Relaxed surfaces of Ba2NaB12Se2Li (C2221)

Miller indices refer to the conventional cell with roughly a = 27.2 Å, b = 6.0 Å, c = 6.0 Å. A slab's termination, or an adsorbate's site, needn't be the most stable one. Unless it was free, the lattice is the bulk crystal's, which may come from another functional.

A (100) slab (24 B, 4 Ba, 2 Li, 2 Na and 4 Se atoms), relaxed in r2SCAN:
36
Lattice="6.0409 0 0 0 6.0421 0 0 0 29.5187" pbc="T T F"
Li 4.032 0.977 8.428
Se 0.036 0.025 9.378
Se 3.074 3.02 9.378
Ba 0.066 3.059 10.443
Na 2.994 5.989 10.979
B 0.01 0.018 11.433
B 3.066 3 11.433
B 0.922 0.893 12.638
B 5.171 0.893 12.643
B 2.159 2.122 12.638
B 3.943 2.122 12.643
B 2.16 3.913 12.621
B 3.942 3.914 12.633
B 0.921 5.152 12.622
B 5.171 5.152 12.633
B 3.049 3.025 13.879
B 0.028 6.037 13.879
Ba 0.029 3.023 14.751
Ba 3.049 6.041 14.767
B 3.048 3.026 15.639
B 0.029 6.038 15.64
B 0.922 0.899 16.875
B 5.18 0.899 16.881
B 2.151 2.128 16.876
B 3.942 2.128 16.881
B 2.151 3.911 16.885
B 3.941 3.911 16.897
B 0.922 5.149 16.885
B 5.18 5.15 16.897
B 0.046 0.021 18.086
B 3.03 3.003 18.086
Na 6.015 3.074 18.539
Ba 3.086 6.004 19.076
Se 0.053 0.001 20.141
Se 3.056 2.996 20.141
Li 1.011 2.044 21.091

A (310) slab (72 B, 12 Ba, 6 Li, 6 Na and 12 Se atoms), relaxed in r2SCAN:
108
Lattice="6.0409 0 0 0 16.4421 0 0 0 29.7961" pbc="T T F"
B 3.104 3.509 8.225
Na 5.936 3.804 8.245
Se 3.084 9.463 8.181
B 3.847 2.149 8.311
B 2.259 1.99 8.415
Se 2.452 5.316 8.418
B 0.857 13.383 8.438
B 5.311 13.338 8.505
B 0.116 14.804 8.506
Ba 3.068 15.534 8.455
Ba 0.081 10.493 8.551
Li 4.019 7.317 8.998
B 0.879 1.432 9.105
B 5.152 1.371 9.108
B 2.196 12.657 9.202
B 3.948 12.681 9.233
B 6.024 16.32 9.167
B 3.077 11.151 9.31
B 6.026 1.935 10.515
Se 6.013 7.836 10.54
B 5.145 0.428 10.623
B 0.881 0.447 10.653
Li 1.45 5.829 10.739
B 2.158 11.669 10.702
B 3.947 11.679 10.719
B 3.041 13.202 10.675
Ba 2.944 2.754 11.189
Ba 0.029 13.913 11.29
Na 3.035 9.066 11.396
Se 5.962 3.742 11.496
B 2.13 16.183 11.64
B 3.927 16.175 11.629
B 0.012 9.493 11.741
B 0.923 10.975 11.708
B 5.172 10.981 11.716
B 3.028 14.65 11.66
B 3.052 0.213 13.045
Se 3.051 6.046 13.022
B 2.141 15.177 13.122
B 3.932 15.161 13.107
B 0.921 9.94 13.161
B 5.167 9.951 13.169
B 0.03 11.477 13.168
Na 6.018 0.674 13.425
Ba 0.027 6.981 13.665
Ba 3.044 12.207 13.653
Li 4.563 3.923 13.764
B 5.167 14.468 14.15
Se 3.164 1.863 14.23
B 3.04 7.736 14.218
B 2.151 9.229 14.164
B 3.935 9.237 14.169
B 0.025 12.935 14.186
B 0.914 14.481 14.16
Se 0.143 4.377 15.566
B 2.146 8.214 15.646
B 3.935 8.201 15.637
B 3.046 9.747 15.61
B 0.914 13.446 15.627
B 5.171 13.453 15.632
B 0.02 14.947 15.578
Li 1.542 2.317 16.032
Ba 0.024 10.476 16.143
Ba 3.047 15.701 16.131
Na 2.998 5.566 16.371
B 3.051 11.205 16.628
B 2.147 12.731 16.627
B 3.942 12.743 16.635
B 0.911 7.522 16.689
B 5.162 7.506 16.674
Se 0.031 0.195 16.774
B 0.032 6.028 16.751
B 0.008 8.033 18.136
B 2.152 11.702 18.081
B 3.943 11.708 18.088
B 3.033 13.189 18.055
B 0.906 6.507 18.167
B 5.15 6.499 18.156
Se 2.942 2.499 18.3
Na 0.014 13.616 18.401
Ba 3.049 8.77 18.506
Ba 5.964 3.487 18.607
Li 4.47 0.411 19.057
B 3.901 5.793 19.143
B 0.02 9.481 19.121
B 0.927 11.003 19.077
B 5.178 11.013 19.094
B 2.125 5.812 19.173
B 3.006 4.305 19.281
Se 2.993 14.846 19.256
B 0.057 11.531 20.486
B 3.003 6.363 20.629
B 0.927 10.001 20.563
B 5.217 10.025 20.594
B 3.899 4.808 20.692
B 2.131 4.869 20.688
Li 0.999 15.366 20.799
Ba 3.101 12.189 21.245
Ba 0.048 7.148 21.341
B 3.136 7.878 21.29
B 2.291 9.344 21.291
Se 5.472 0.925 21.378
B 5.28 4.25 21.381
B 3.877 9.299 21.358
B 0.826 4.092 21.485
Na 2.916 2.437 21.551
B 0.083 2.732 21.571
Se 0.063 13.22 21.615

A (111) slab (72 B, 12 Ba, 6 Li, 6 Na and 12 Se atoms), relaxed in r2SCAN with the first 38 atoms held:
108
Lattice="8.544 0 0 2.1364 13.884 0 0 0 28.4631" pbc="T T F"
Ba 2.135 5.793 12.121
Ba 6.407 5.791 12.121
B 4.276 3.549 12.654
B 8.537 3.559 12.656
Na 2.135 9.714 12.732
Ba 6.407 10.008 12.777
B 4.265 7.747 13.307
B 8.548 7.757 13.309
Se 4.27 0.135 13.402
Se 8.542 0.181 13.409
B 4.27 2.173 13.719
B 8.542 2.193 13.722
B 1.263 3.373 13.911
B 3.006 3.363 13.91
B 5.535 3.365 13.9
B 7.278 3.374 13.901
B 4.27 4.587 14.095
B 8.542 4.601 14.097
B 4.27 6.326 14.366
B 8.542 6.339 14.368
B 1.262 7.573 14.555
B 3.006 7.563 14.553
B 5.535 7.561 14.564
B 7.278 7.571 14.565
B 4.27 8.733 14.741
B 8.542 8.754 14.744
Se 4.27 10.745 15.054
Se 8.542 10.791 15.061
B 4.265 3.16 15.152
B 8.547 3.17 15.154
Li 2.258 12.26 15.164
Li 6.282 12.222 15.409
Ba 6.406 0.918 15.686
Na 2.134 1.213 15.731
B 4.275 7.358 15.807
B 8.537 7.368 15.808
Ba 2.134 5.134 16.342
Ba 6.406 5.135 16.342
Ba 6.4 6.586 7.971
Ba 2.139 10.235 8.333
B 4.263 4.145 8.783
B 8.542 4.103 8.785
Na 6.397 10.253 8.794
B 4.322 8.4 9.106
B 8.491 8.374 9.098
Se 4.376 0.796 9.179
Se 8.372 0.741 9.285
B 4.318 2.703 9.543
B 8.474 2.671 9.567
B 1.301 3.983 9.737
B 2.962 3.994 9.737
B 5.577 4.006 9.757
B 7.227 3.998 9.76
B 4.259 5.31 9.947
B 8.546 5.287 9.938
B 4.266 7.002 10.177
B 8.545 6.98 10.171
B 1.261 8.193 10.314
B 3.007 8.207 10.319
B 5.534 8.217 10.396
B 7.277 8.203 10.391
B 4.262 9.401 10.532
B 8.548 9.372 10.518
Se 8.56 11.396 10.613
Se 4.251 11.45 10.643
B 4.275 3.821 10.901
B 8.532 3.81 10.903
Li 6.58 12.943 10.894
Li 1.992 12.869 11.1
Ba 2.139 1.463 11.377
Na 6.39 1.707 11.374
B 4.251 8.036 11.606
B 8.561 8.021 11.601
B 4.252 2.91 16.856
B 8.561 2.892 16.856
Na 6.414 9.035 16.902
Ba 2.126 9.375 16.997
B 4.275 7.138 17.582
B 8.537 7.126 17.58
Se 6.293 13.433 17.735
Se 2.185 13.379 17.791
B 8.556 1.548 17.948
B 4.253 1.572 17.942
B 5.535 2.738 18.071
B 7.279 2.729 18.072
B 1.261 2.754 18.148
B 3.009 2.768 18.149
B 8.535 3.938 18.287
B 4.28 3.954 18.29
B 4.268 5.645 18.548
B 8.548 5.632 18.54
B 5.576 6.985 18.739
B 7.239 6.975 18.738
B 1.295 6.95 18.763
B 2.972 6.957 18.764
B 4.283 8.212 18.973
B 8.53 8.193 18.975
Li 6.42 11.316 19.069
Se 8.521 10.144 19.333
Se 4.279 10.174 19.32
B 8.488 2.538 19.369
B 4.325 2.552 19.369
Na 6.394 0.676 19.548
Li 2.102 11.387 19.497
B 8.538 6.746 19.748
B 4.275 6.767 19.746
Ba 2.145 0.811 20.139
Ba 6.413 4.33 20.521

A (111) slab (72 B, 12 Ba, 6 Li, 6 Na and 12 Se atoms), relaxed in r2SCAN with the first 36 atoms held:
108
Lattice="8.544 0 0 2.1364 13.884 0 0 0 27.9293" pbc="T T F"
Ba 2.135 5.793 12.121
Ba 6.407 5.791 12.121
B 4.276 3.549 12.654
B 8.537 3.559 12.656
Na 2.135 9.714 12.732
Ba 6.407 10.008 12.778
B 4.265 7.747 13.307
B 8.548 7.757 13.309
Se 4.27 0.135 13.402
Se 8.542 0.181 13.409
B 4.27 2.173 13.719
B 8.542 2.193 13.723
B 1.263 3.373 13.912
B 3.006 3.363 13.91
B 5.535 3.365 13.9
B 7.278 3.374 13.901
B 4.27 4.587 14.095
B 8.542 4.601 14.097
B 4.27 6.326 14.366
B 8.542 6.339 14.368
B 1.262 7.573 14.555
B 3.006 7.563 14.553
B 5.535 7.561 14.564
B 7.278 7.571 14.565
B 4.27 8.733 14.741
B 8.542 8.754 14.744
Se 4.27 10.745 15.054
Se 8.542 10.791 15.061
B 4.265 3.16 15.153
B 8.547 3.17 15.154
Li 2.258 12.26 15.164
Li 6.282 12.222 15.41
Ba 6.406 0.918 15.686
Na 2.134 1.213 15.732
B 4.275 7.358 15.807
B 8.537 7.368 15.808
Ba 6.4 6.398 7.942
Ba 2.135 6.333 7.953
Ba 2.152 10.534 8.451
B 4.279 4.247 8.592
B 8.526 4.206 8.6
Na 6.395 10.255 8.772
B 4.261 8.39 9.061
B 8.552 8.368 9.053
Se 4.394 0.875 9.156
Se 8.364 0.814 9.254
B 4.313 2.812 9.476
B 8.486 2.779 9.497
B 1.275 4.001 9.707
B 2.991 4.017 9.709
B 7.249 4.042 9.727
B 5.553 4.055 9.726
B 8.552 5.282 9.945
B 4.255 5.301 9.954
B 4.257 7.002 10.175
B 8.555 6.984 10.17
B 1.266 8.217 10.33
B 3.002 8.229 10.335
B 5.528 8.212 10.32
B 7.283 8.2 10.315
B 4.268 9.405 10.493
B 8.543 9.378 10.48
Se 8.532 11.409 10.617
Se 4.271 11.459 10.652
B 4.272 3.846 10.92
B 8.536 3.834 10.918
Li 6.595 13.031 10.896
Li 10.47 12.989 11.124
Na 6.383 1.823 11.346
Ba 2.142 1.521 11.355
B 4.261 8.044 11.592
B 8.551 8.031 11.588
Ba 2.135 5.123 16.35
Ba 6.407 5.121 16.351
B 4.259 2.883 16.866
B 8.555 2.861 16.865
Na 6.411 9.007 16.94
Ba 2.127 9.366 17.007
B 4.272 7.131 17.562
B 8.542 7.118 17.56
Se 6.287 13.395 17.72
Se 2.18 13.338 17.778
B 4.255 1.514 17.889
B 8.557 1.485 17.894
B 1.278 2.726 18.09
B 2.995 2.742 18.092
B 5.546 2.729 18.083
B 7.269 2.72 18.083
B 8.536 3.933 18.294
B 4.281 3.95 18.298
B 4.278 5.637 18.536
B 8.54 5.621 18.525
B 1.3 6.943 18.739
B 7.237 6.945 18.722
B 2.971 6.95 18.74
B 5.579 6.956 18.723
B 4.293 8.207 18.948
B 8.521 8.186 18.951
Li 6.425 11.295 19.108
B 4.291 2.536 19.257
B 8.523 2.522 19.251
Se 8.518 10.137 19.316
Se 4.286 10.171 19.303
Li 2.101 11.331 19.548
Na 6.398 0.752 19.591
B 8.535 6.737 19.693
B 4.281 6.76 19.697
Ba 2.146 0.783 20.076

A (310) slab (72 B, 12 Ba, 6 Li, 6 Na and 12 Se atoms), relaxed in r2SCAN:
108
Lattice="6.0409 0 0 0 16.4421 0 0 0 29.7733" pbc="T T F"
Se 0.066 14.594 8.015
Ba 2.964 9.142 8.237
B 3.035 3.344 8.284
Ba 6.039 4.286 8.416
B 2.106 2.103 8.506
B 3.959 2.098 8.497
B 0.809 7.221 8.517
B 5.192 7.219 8.515
B 6.025 8.579 8.456
Li 1.435 12.608 8.461
Se 5.904 10.595 8.564
Na 3.073 15.602 8.865
B 3.011 4.849 9.147
B 2.103 6.352 9.12
B 3.908 6.355 9.116
B 0.919 1.214 9.219
B 5.147 1.192 9.205
B 0.04 16.179 9.217
B 3.015 6.839 10.518
B 2.11 5.365 10.597
B 3.916 5.358 10.59
Se 3.02 12.759 10.573
B 0.896 0.201 10.691
B 5.166 0.194 10.682
B 0.004 1.742 10.674
Li 4.623 10.605 10.975
Na 5.988 7.357 11.092
Ba 6.035 13.687 11.154
Ba 3.024 2.463 11.284
Se 3.041 8.62 11.472
B 0.885 4.698 11.609
B 5.149 4.692 11.603
B 6.039 3.171 11.667
B 3.023 14.456 11.737
B 2.134 15.95 11.691
B 3.922 15.951 11.691
B 6.039 5.199 13.022
B 3.029 0.019 13.142
B 0.89 3.701 13.11
B 5.149 3.709 13.115
Se 6.029 11.063 13.091
B 2.135 14.93 13.166
B 3.916 14.922 13.161
Li 1.565 9.128 13.427
Ba 3.016 6.007 13.537
Ba 0.005 0.749 13.651
Na 3.034 12.217 13.841
B 2.123 3.005 14.134
B 3.921 3.014 14.139
Se 0.003 6.94 14.128
B 3.025 1.472 14.161
B 0.003 12.747 14.228
B 0.903 14.238 14.176
B 5.146 14.23 14.172
B 3.023 3.485 15.545
B 2.126 2.001 15.602
B 3.923 1.994 15.597
Se 3.023 9.292 15.645
B 0.9 13.218 15.634
B 5.143 13.227 15.64
B 0.005 14.76 15.612
Na 0.013 4.015 15.932
Ba 3.025 15.483 16.122
Ba 6.036 10.225 16.237
Li 4.586 7.104 16.347
B 0.895 1.31 16.613
B 5.156 1.302 16.607
B 0.009 16.213 16.631
Se 3.009 5.169 16.682
B 2.129 12.523 16.658
B 3.91 12.531 16.664
B 3.019 11.033 16.752
B 0.002 1.776 18.036
B 0.902 0.281 18.082
B 5.154 0.282 18.082
B 3.018 13.061 18.106
B 2.129 11.54 18.17
B 3.905 11.533 18.164
Se 0.021 7.612 18.301
Ba 0.004 13.769 18.489
Ba 3.015 2.545 18.619
Na 2.967 8.875 18.681
Li 1.603 5.627 18.798
B 3.024 14.49 19.099
B 2.145 16.038 19.091
B 3.917 16.031 19.082
Se 6.04 3.473 19.201
B 0.895 10.873 19.183
B 5.131 10.866 19.176
B 6.035 9.393 19.255
B 3.06 0.053 20.557
B 6.032 11.383 20.627
B 2.127 15.04 20.568
B 3.94 15.018 20.554
B 0.887 9.877 20.657
B 5.124 9.88 20.653
Na 0.053 0.629 20.908
Se 2.883 5.637 21.209
Li 4.455 3.623 21.312
B 3.004 7.653 21.317
B 2.172 9.013 21.258
B 3.83 9.01 21.257
B 0.938 14.134 21.276
B 5.127 14.129 21.267
Ba 3.018 11.946 21.357
Ba 5.984 7.09 21.537
B 0.014 12.888 21.489
Se 3.086 1.638 21.758

A (011) slab (120 B, 20 Ba, 10 Li, 10 Na and 20 Se atoms), relaxed in r2SCAN:
180
Lattice="8.544 0 0 0 27.4374 0 0 0 26.8735" pbc="T T F"
B 2.136 18.441 8.271
B 6.391 18.383 8.276
B 2.125 22.704 8.254
B 6.416 22.667 8.253
Ba 6.426 11.105 9.098
Se 2.144 26.028 9.127
Li 4.348 27.155 9.124
Ba 2.126 2.854 9.157
Ba 6.405 6.882 9.168
Ba 2.133 6.989 9.167
Se 2.251 15.176 9.156
B 2.186 17.125 9.231
B 0.826 18.416 9.236
B 7.703 18.397 9.238
B 2.125 21.421 9.237
B 6.414 21.386 9.237
B 0.826 22.747 9.246
B 3.436 22.739 9.227
B 5.106 22.728 9.227
B 7.714 22.723 9.246
B 2.116 24.022 9.215
B 6.434 23.983 9.212
Se 6.462 25.969 9.152
Se 6.218 15.114 9.267
B 6.33 17.083 9.26
B 5.09 18.436 9.256
B 3.437 18.451 9.252
B 2.124 19.734 9.267
B 6.404 19.697 9.253
Na 6.416 2.985 9.545
Na 2.119 10.856 9.468
Li 0.001 27.043 9.643
B 0.004 4.784 10.015
B 4.266 4.778 10.011
B 4.28 8.991 10.005
B 8.531 9.015 10.007
B 2.13 18.409 10.426
B 6.399 18.385 10.43
B 6.408 22.718 10.418
B 2.133 22.754 10.421
Se 4.264 12.203 11.144
Se 4.276 1.524 11.177
Se 8.522 12.257 11.196
Li 2.351 13.855 11.174
Ba 0 16.178 11.226
Na 4.254 16.497 11.201
Se 0.071 1.568 11.27
B 0.011 3.616 11.299
B 4.265 3.592 11.283
B 1.266 4.808 11.306
B 3.004 4.793 11.303
B 5.529 4.795 11.293
B 7.283 4.802 11.295
B 4.27 6.019 11.295
B 8.542 6.032 11.296
B 4.271 7.765 11.299
B 8.538 7.78 11.293
B 1.254 9.014 11.285
B 3.011 9.002 11.283
B 5.536 9.005 11.294
B 7.274 9.015 11.296
B 4.274 10.18 11.278
B 8.531 10.207 11.287
Ba 4.269 20.521 11.318
Ba 8.539 20.514 11.317
Na 8.531 24.427 11.336
Ba 4.28 24.829 11.306
Li 6.186 13.823 11.397
B 2.139 18.392 12.186
B 6.399 18.408 12.188
B 2.129 22.683 12.185
B 6.411 22.693 12.185
B 0.008 4.785 12.57
B 4.262 4.769 12.564
B 4.277 9.01 12.564
B 8.534 9.02 12.564
Li 0.115 27.412 13.308
Ba 6.406 2.644 13.437
Na 2.134 2.997 13.437
Ba 2.134 6.927 13.437
Ba 6.406 6.919 13.437
Na 6.406 10.855 13.437
Ba 2.134 11.213 13.437
Se 2.134 15.129 13.437
Se 6.406 15.191 13.437
B 2.134 17.192 13.437
B 6.406 17.216 13.437
B 0.865 18.4 13.441
B 3.403 18.4 13.433
B 5.138 18.413 13.434
B 7.674 18.413 13.439
B 2.134 19.65 13.437
B 6.406 19.67 13.437
B 2.134 21.427 13.437
B 6.406 21.444 13.437
B 0.867 22.691 13.433
B 3.4 22.691 13.441
B 5.139 22.702 13.441
B 7.672 22.702 13.433
B 2.134 23.882 13.437
B 6.406 23.905 13.437
Se 2.134 25.925 13.437
Se 6.406 25.981 13.437
Li 4.153 27.412 13.566
B 0.006 4.769 14.309
B 4.26 4.785 14.303
B 4.278 9.02 14.31
B 8.535 9.01 14.31
B 2.129 18.392 14.687
B 6.412 18.408 14.686
B 2.138 22.683 14.689
B 6.401 22.693 14.689
Li 6.626 13.823 15.477
Na 4.281 24.427 15.538
Se 4.197 1.568 15.604
B 0.003 3.592 15.591
B 4.257 3.616 15.574
B 1.263 4.793 15.571
B 3.002 4.808 15.568
B 5.529 4.802 15.578
B 7.282 4.795 15.581
B 4.27 6.032 15.578
B 8.542 6.019 15.578
B 4.274 7.78 15.58
B 8.54 7.765 15.575
B 1.257 9.002 15.591
B 3.014 9.014 15.589
B 5.538 9.015 15.577
B 7.276 9.005 15.579
B 4.28 10.207 15.586
B 8.537 10.18 15.595
Ba 4.268 16.178 15.648
Ba 4.272 20.514 15.557
Ba 8.543 20.521 15.555
Ba 8.531 24.829 15.568
Se 8.536 1.524 15.696
Se 0.003 12.203 15.729
Se 4.29 12.257 15.677
Li 1.917 13.855 15.699
Na 0.014 16.497 15.673
B 2.138 18.409 16.447
B 6.413 18.385 16.444
B 6.404 22.718 16.455
B 2.135 22.754 16.453
B 0.001 4.778 16.862
B 4.264 4.784 16.858
B 4.28 9.015 16.866
B 8.532 8.991 16.869
Li 4.267 27.043 17.23
Na 6.396 2.985 17.329
Na 2.148 10.856 17.405
Se 6.594 15.114 17.607
B 2.081 17.125 17.643
B 6.482 17.083 17.613
B 3.441 18.416 17.637
B 5.109 18.397 17.636
B 7.722 18.436 17.617
B 0.831 18.451 17.622
B 2.144 19.734 17.606
B 6.408 19.697 17.621
B 2.143 21.421 17.636
B 6.397 21.386 17.636
B 0.832 22.739 17.646
B 3.441 22.747 17.628
B 5.098 22.723 17.628
B 7.706 22.728 17.647
Ba 2.142 2.854 17.717
Ba 6.407 6.882 17.705
Ba 2.135 6.989 17.707
Se 2.017 15.176 17.718
B 2.152 24.022 17.658
B 6.377 23.983 17.661
Se 2.124 26.028 17.746
Se 6.35 25.969 17.721
Li 8.464 27.155 17.75
Ba 6.386 11.105 17.776
B 2.132 18.441 18.602
B 6.42 18.383 18.597
B 2.143 22.704 18.619
B 6.396 22.667 18.621

A (312) slab (96 B, 16 Ba, 8 Li, 8 Na and 16 Se atoms), relaxed in r2SCAN with the first 54 atoms held:
144
Lattice="13.51 0 0 -5.4033 14.3047 0 0 0 25.9594" pbc="T T F"
Ba 12.157 3.516 11.038
Ba -2.703 13.347 11.125
B 5.402 4.367 11.289
B 4.201 5.675 11.264
Se 1.349 9.026 11.257
B 8.254 1.208 11.353
B 4.052 14.245 11.39
B 0.954 5.587 11.494
B 5.007 1.14 11.588
B 9.85 5.503 11.78
B 0.393 1.055 11.875
B 6.603 5.451 12.021
B 5.402 6.711 11.981
B 10.656 0.985 12.11
B 9.455 2.284 12.082
Se 8.104 11.929 12.115
Ba -1.353 7.609 12.247
Ba 2.7 3.135 12.334
Li 3.219 10.264 12.409
B 8.257 5.286 12.547
Na 1.349 13.25 12.505
B 12.31 0.838 12.641
B 9.455 3.971 12.581
Se 5.402 8.688 12.566
B 8.104 13.882 12.691
B 4.997 5.215 12.789
B 9.05 0.748 12.877
B 0.403 5.128 13.082
B 4.456 0.662 13.171
B 10.653 5.056 13.323
B 9.455 6.308 13.271
B 1.196 0.609 13.418
B -0.002 1.914 13.382
Se -1.353 11.502 13.397
Na 2.7 6.941 13.458
Ba 6.753 2.751 13.629
Li 7.586 9.926 13.554
Ba 5.402 12.581 13.716
Se 9.455 8.261 13.848
B 2.849 0.443 13.944
B -0.002 3.602 13.88
B -1.203 4.91 13.855
B -1.353 13.48 13.981
B 9.06 4.822 14.085
B 13.113 0.374 14.179
B 4.446 4.737 14.371
B 8.498 0.289 14.466
B 1.199 4.686 14.612
B -0.002 5.945 14.572
B 5.252 0.219 14.701
B 4.051 1.518 14.673
Se 2.7 11.164 14.706
Ba 6.753 6.844 14.838
Ba 10.806 2.37 14.925
B -2.401 6.481 8.148
Se 6.733 9.866 8.239
B 1.589 2.064 8.286
Se -4.554 13.057 8.294
Ba 4.038 4.255 8.433
B 11.928 2.074 8.547
B 10.755 3.363 8.523
Na 0.067 8.254 8.491
Li 9.145 10.624 8.538
Ba 2.599 14.285 8.501
B 7.967 6.681 8.571
B 6.874 7.965 8.554
B 10.837 4.986 8.674
B 9.563 6.48 8.667
B 1.211 0.573 8.818
B 0.045 2.02 8.762
B 10.453 1.9 9.058
B 6.471 6.549 9.099
B 1.808 6.286 9.195
B 5.815 1.837 9.296
B -1.417 6.147 9.446
B -2.659 7.527 9.387
B 1.333 3.119 9.537
Ba 4.046 8.298 9.472
B 2.586 1.704 9.551
Ba 8.028 3.891 9.632
Se 0.114 12.699 9.555
Se -2.476 9.47 9.738
B 0.204 6.025 9.93
Na 6.714 14.067 9.904
B 4.222 1.591 10.048
B 1.386 4.758 9.99
B 5.418 0.342 10.104
B 10.477 6.015 10.163
B 0.96 1.561 10.255
B 5.792 5.885 10.506
Li 6.353 10.971 10.503
B 9.823 1.412 10.58
B 1.369 7.06 10.699
Se 4.097 12.292 10.719
B 5.395 2.684 10.809
B 2.565 5.822 10.755
B 6.595 1.382 10.851
Na 8.212 7.726 11.044
Li -0.45 10.744 10.965
Na -4.062 12.446 14.864
B 2.853 4.519 15.123
B 6.893 0.07 15.211
B 4.047 3.204 15.157
Li -2.272 9.469 15.212
B 2.685 13.132 15.256
B -0.37 4.466 15.383
Se -0.05 7.857 15.357
B -1.746 14.299 15.448
B 8.482 4.335 15.719
Li 2.234 8.928 15.654
B 7.108 14.136 15.787
B 5.225 4.289 15.922
B 4.031 5.517 15.9
B 8.08 1.122 15.974
B 3.859 14.162 16.026
Se 6.68 10.685 16.07
Na 10.79 6.149 16.152
Ba 1.386 2.014 16.306
B 8.109 2.764 16.428
B 6.86 4.175 16.409
Ba 0.023 11.904 16.379
B 6.804 12.61 16.533
B 5.484 14.02 16.51
Se 3.998 7.475 16.569
B 3.63 4.014 16.676
B 2.257 13.887 16.762
B -1.013 3.949 16.876
B -2.413 13.693 16.901
B 9.4 3.906 17.219
B 8.148 5.305 17.159
B 12.16 0.852 17.303
Na 4.059 11.893 17.334
B 8.016 13.718 17.285
B 11.031 3.766 17.449
B -2.763 12.226 17.353
B -3.895 13.584 17.369
Ba 5.419 1.631 17.533
B 12.157 2.495 17.469
Ba 1.392 5.733 17.531
Li 6.299 8.559 17.628
Se -2.728 10.371 17.589
B 7.855 3.793 17.683
Se 8.358 7.182 17.655
B 6.46 13.634 17.776

A (512) slab (120 B, 20 Ba, 10 Li, 10 Na and 20 Se atoms), relaxed in r2SCAN with the first 68 atoms held:
180
Lattice="13.51 0 0 0.0011 15.2912 0 0 0 27.8798" pbc="T T F"
B 13.103 1.564 11.709
B 8.104 13.502 11.734
B 12.157 10.701 11.861
B 8.508 1.429 11.984
B 10.956 11.957 12.039
Se 13.508 5.025 12.078
Ba 1.349 14.284 12.12
B 5.248 1.317 12.209
Li 11.324 6.605 12.19
Se 2.7 8.296 12.183
B 7.709 11.849 12.259
B 4.051 2.56 12.37
B 3.095 11.717 12.528
B 8.104 15.081 12.512
B 6.903 1.083 12.708
Na 10.806 3.151 12.661
B 13.359 11.608 12.748
Na 9.455 9.531 12.791
B 3.655 0.957 12.92
B 12.157 12.893 12.94
B 2.7 10.123 13.082
B 12.551 0.825 13.188
B 1.502 11.373 13.246
Se 4.051 4.387 13.269
Li 2.181 6.078 13.261
Ba 5.402 13.689 13.332
B 9.304 0.734 13.417
Se 6.753 7.657 13.374
B 11.752 11.245 13.464
B 8.103 1.982 13.591
B 7.158 11.11 13.739
B 12.157 14.472 13.717
B 10.958 0.482 13.907
Ba 13.508 8.667 13.871
Ba 1.348 2.822 14.005
B 3.898 11.016 13.973
B 7.698 0.371 14.133
B 2.7 12.309 14.158
B 6.753 9.507 14.285
B 3.104 0.236 14.407
Se 8.103 3.832 14.502
B 5.551 10.763 14.463
Ba 9.455 13.091 14.543
B 13.354 0.124 14.633
Li 5.92 5.412 14.614
Se 10.806 7.102 14.606
B 2.305 10.656 14.683
B 12.156 1.366 14.794
B 2.7 13.887 14.935
B 11.201 10.523 14.952
Na 5.401 1.958 15.085
B 1.499 15.181 15.132
Na 4.051 8.338 15.214
B 7.954 10.415 15.172
B 11.762 15.055 15.344
B 6.753 11.7 15.364
B 10.806 8.929 15.506
B 7.148 14.923 15.612
Se 12.156 3.193 15.693
Li 10.287 4.884 15.685
B 9.607 10.18 15.67
Se 1.348 6.464 15.798
Ba 13.508 12.496 15.756
B 3.901 14.832 15.84
B 6.348 10.052 15.887
B 2.699 0.788 16.015
B 6.753 13.278 16.141
B 1.753 9.916 16.163
Se 1.71 4.777 7.385
Na 6.469 12.021 8.089
Li 5.698 8.586 8.186
B 0.123 13.309 8.172
B 10.576 13.948 8.258
Ba 2.797 0.618 8.373
B 9.834 3.116 8.421
B 1.086 3.477 8.449
B 12.146 13.749 8.38
B 9.416 15.221 8.442
Se 3.884 10.193 8.463
Ba 11.957 4.895 8.727
B 9.063 13.715 8.715
B 9.514 1.535 8.826
B 6.645 3.045 8.906
B 8.274 2.895 9.02
B 5.548 4.305 8.961
Ba 10.803 11.141 8.986
B 4.456 13.584 8.958
Se 5.524 6.25 9.186
B 1.316 13.479 9.162
Se 7.975 9.627 9.411
B 4.065 11.966 9.405
B 5.154 2.843 9.452
B 0.091 14.676 9.481
Ba 6.711 0.167 9.598
B 0.437 2.586 9.591
B 2.886 13.198 9.657
B 10.694 2.486 9.824
B 12.992 13.161 9.882
B 9.501 3.769 9.968
Li 7.805 7.177 9.975
B 0.034 0.965 10.102
B 8.451 12.903 10.09
B 12.321 2.267 10.277
Na 3.145 4.395 10.299
Na 1.517 10.851 10.27
B 5.24 12.812 10.382
B 9.129 2.192 10.531
B 8.064 11.314 10.63
B 4.071 14.105 10.595
Se 9.618 5.643 10.712
B 4.435 2.006 10.766
Li 0.77 7.434 10.839
B 6.886 12.576 10.848
Se 12.16 8.844 10.901
B 1.223 1.925 11.025
Ba 10.844 14.912 10.975
B 3.652 12.47 11.076
B 0.011 3.181 11.165
B 4.059 0.374 11.315
B 12.542 12.312 11.3
Ba 5.365 9.833 11.388
B 2.852 1.676 11.497
B 9.301 12.185 11.523
Ba 6.856 4.196 11.633
Ba 8.049 7.368 16.22
B 5.551 14.586 16.348
B 12.012 9.83 16.372
Ba 9.461 1.582 16.488
B 10.807 11.128 16.549
B 2.315 14.462 16.57
B 1.34 8.306 16.693
B 0.131 9.577 16.847
B 11.197 14.315 16.801
Li 0.593 4.207 16.867
Se 5.181 5.91 16.936
Ba 4.012 11.855 16.893
Se 2.698 2.622 17.028
B 7.96 14.208 17.039
B 10.442 9.498 17.109
B 6.758 0.17 17.241
B 5.744 9.283 17.346
B 10.79 12.68 17.279
Na 11.949 7.252 17.519
B 9.609 13.961 17.496
Na 13.294 0.688 17.636
B 2.54 9.228 17.594
Li 5.077 3.586 17.662
B 5.379 7.691 17.845
B 1.318 10.523 17.772
B 6.392 13.864 17.784
B 4.177 8.991 18.042
B 1.852 13.601 17.973
B 11.972 13.603 18.224
Se 6.773 1.926 18.349
Se 9.88 5.3 18.344
B 0.912 8.89 18.269
Ba 8.155 11.285 18.283
B 9.74 8.694 18.428
B 1.28 12.098 18.39
B 10.769 14.82 18.477
B 0.036 13.331 18.718
B 9.442 7.165 18.806
B 6.621 8.533 18.829
Ba 4.007 0.261 18.93
Ba 2.825 6.55 18.936
B 10.4 13.197 18.915
B 8.275 8.351 18.96
B 5.382 9.905 19.05
B 5.785 13.019 19.15
Se 10.83 1.308 19.431
Li 9.08 3.11 19.422
B 5.055 8.308 19.388
B 5.463 11.512 19.438
B 0.34 8.111 19.533
Ba 12.082 10.882 19.517
B 2.699 12.959 19.482
B 4.268 12.757 19.607
B 1.227 13.449 19.713
Na 8.375 14.78 19.788
Se 13.326 6.976 20.805
